Relaxed structures from a DFT study of Si at the Σ3 (111)[1-10] symmetric tilt grain boundary in bcc Mo

They can include metastable forms and reference structures, such as a clean host or a free molecule. Learned potentials proposed many of the starting structures, and made any amorphous part.

A bicrystal and its third vector (Mo119Si), relaxed in r2SCAN:
120
Lattice="8.9117 0 -0.0039 4.4559 7.7178 -0.0049 -0.0121 -0.0108 27.7368" pbc="T T T"
Mo 3.344 1.932 0.012
Mo 7.796 1.932 0.013
Mo 5.57 5.789 0.012
Mo 10.026 5.792 0.017
Mo 1.114 0.837 1.208
Mo 5.57 0.842 1.202
Mo 3.34 4.698 1.207
Mo 7.801 4.698 1.206
Mo 5.57 3.398 1.909
Mo 10.026 3.395 1.907
Mo 7.798 7.256 1.909
Mo 12.253 7.256 1.909
Mo 3.342 2.128 2.852
Mo 7.798 2.128 2.852
Mo 5.57 5.984 2.85
Mo 10.026 5.988 2.855
Mo 1.114 0.83 3.787
Mo 5.57 0.83 3.785
Mo 3.342 4.69 3.785
Mo 7.797 4.689 3.785
Mo 5.57 3.416 4.68
Mo 10.026 3.416 4.677
Mo 7.796 7.273 4.676
Mo 12.256 7.273 4.675
Mo 3.342 2.129 5.575
Mo 7.798 2.129 5.575
Mo 5.57 5.984 5.577
Mo 10.026 5.986 5.576
Mo 1.114 0.84 6.496
Mo 5.57 0.836 6.495
Mo 3.34 4.695 6.499
Mo 7.8 4.695 6.499
Mo 5.57 3.409 7.415
Mo 10.026 3.41 7.408
Mo 7.799 7.273 7.406
Mo 12.253 7.273 7.406
Mo 3.349 2.126 8.333
Mo 7.792 2.126 8.334
Mo 5.57 5.977 8.33
Mo 10.026 5.983 8.328
Mo 1.114 0.836 9.229
Mo 5.571 0.846 9.229
Mo 3.349 4.702 9.229
Mo 7.792 4.702 9.23
Mo 5.57 3.408 10.148
Mo 10.026 3.398 10.108
Mo 7.792 7.252 10.109
Mo 12.259 7.252 10.108
Mo 10.026 5.988 11.049
Mo 3.356 2.142 11.052
Mo 7.785 2.142 11.055
Mo 5.571 5.962 11.074
Mo 1.113 0.83 11.99
Mo 5.57 0.82 11.962
Mo 3.349 4.687 12.027
Mo 7.79 4.686 12.031
Mo 10.029 3.396 12.648
Mo 7.797 7.297 12.669
Mo 12.256 7.294 12.67
Mo 5.567 3.375 12.836
Mo 3.383 1.943 13.878
Mo 7.737 1.942 13.879
Mo 5.559 5.803 13.87
Mo 10.014 5.767 13.903
Mo 10.002 3.008 15.047
Mo 7.796 6.84 15.062
Mo 12.209 6.841 15.063
Si 5.549 2.974 15.232
Mo 1.091 0.444 15.703
Mo 3.329 4.286 15.748
Mo 7.764 4.287 15.749
Mo 5.546 0.425 15.776
Mo 3.356 1.727 16.658
Mo 7.736 1.727 16.659
Mo 5.546 5.542 16.666
Mo 10.003 5.561 16.717
Mo 10.003 2.998 17.626
Mo 7.76 6.868 17.63
Mo 12.246 6.868 17.631
Mo 5.546 3.001 17.707
Mo 1.091 0.431 18.483
Mo 5.546 0.409 18.526
Mo 3.31 4.283 18.523
Mo 7.782 4.284 18.522
Mo 3.311 1.708 19.425
Mo 7.781 1.708 19.425
Mo 5.546 5.577 19.422
Mo 10.002 5.569 19.412
Mo 10.002 2.995 20.337
Mo 7.768 6.858 20.335
Mo 12.236 6.858 20.335
Mo 5.546 2.998 20.355
Mo 1.09 0.424 21.251
Mo 5.546 0.425 21.253
Mo 3.316 4.287 21.252
Mo 7.776 4.287 21.252
Mo 3.32 1.711 22.166
Mo 7.772 1.711 22.167
Mo 5.546 5.567 22.169
Mo 10.002 5.569 22.165
Mo 5.546 2.997 23.077
Mo 10.002 2.994 23.073
Mo 7.774 6.856 23.072
Mo 12.229 6.856 23.072
Mo 1.09 0.438 23.961
Mo 5.546 0.436 23.959
Mo 3.316 4.296 23.962
Mo 7.776 4.296 23.962
Mo 3.317 1.708 24.903
Mo 7.775 1.708 24.903
Mo 5.546 5.573 24.9
Mo 10.002 5.566 24.898
Mo 5.545 3.008 25.837
Mo 10.001 3.012 25.848
Mo 7.773 6.868 25.842
Mo 12.231 6.868 25.843
Mo 1.09 0.428 26.532
Mo 5.546 0.419 26.527
Mo 3.321 4.286 26.529
Mo 7.77 4.286 26.529

A bicrystal and its third vector (Mo59Si), relaxed in r2SCAN:
60
Lattice="4.4559 0 -0.0014 0 7.7178 -0.0027 -0.0088 -0.0098 27.6887" pbc="T T T"
Mo 3.342 1.933 0.007
Mo 1.114 5.79 0.014
Mo 1.111 0.842 1.204
Mo 3.339 4.699 1.206
Mo 1.112 3.396 1.916
Mo 3.34 7.256 1.915
Mo 3.34 2.128 2.848
Mo 1.112 5.987 2.851
Mo 1.112 0.83 3.787
Mo 3.34 4.691 3.784
Mo 1.112 3.415 4.679
Mo 3.34 7.272 4.674
Mo 3.34 2.131 5.574
Mo 1.112 5.984 5.577
Mo 1.112 0.837 6.492
Mo 3.34 4.695 6.499
Mo 1.112 3.409 7.418
Mo 3.34 7.275 7.406
Mo 3.34 2.126 8.334
Mo 1.112 5.975 8.33
Mo 1.112 0.841 9.23
Mo 3.34 4.7 9.227
Mo 1.112 3.405 10.138
Mo 3.34 7.251 10.096
Mo 3.34 2.154 11.058
Mo 1.112 5.957 11.06
Mo 1.112 0.825 11.945
Mo 3.339 4.689 12.025
Mo 3.34 7.313 12.655
Mo 1.111 3.367 12.819
Mo 3.335 1.974 13.832
Mo 1.106 5.809 13.855
Mo 3.328 6.844 15.033
Si 1.1 2.984 15.197
Mo 1.099 0.439 15.673
Mo 3.327 4.295 15.705
Mo 3.327 1.742 16.583
Mo 1.099 5.533 16.626
Mo 3.327 6.875 17.589
Mo 1.099 2.995 17.657
Mo 1.099 0.418 18.445
Mo 3.327 4.291 18.477
Mo 3.327 1.711 19.382
Mo 1.099 5.578 19.364
Mo 1.099 2.998 20.303
Mo 3.327 6.862 20.285
Mo 1.099 0.425 21.204
Mo 3.327 4.291 21.206
Mo 3.327 1.714 22.115
Mo 1.099 5.569 22.116
Mo 1.099 2.998 23.03
Mo 3.327 6.861 23.023
Mo 1.099 0.439 23.909
Mo 3.327 4.3 23.911
Mo 3.327 1.708 24.861
Mo 1.1 5.572 24.853
Mo 1.099 3.012 25.788
Mo 3.327 6.87 25.793
Mo 1.099 0.423 26.482
Mo 3.328 4.287 26.482
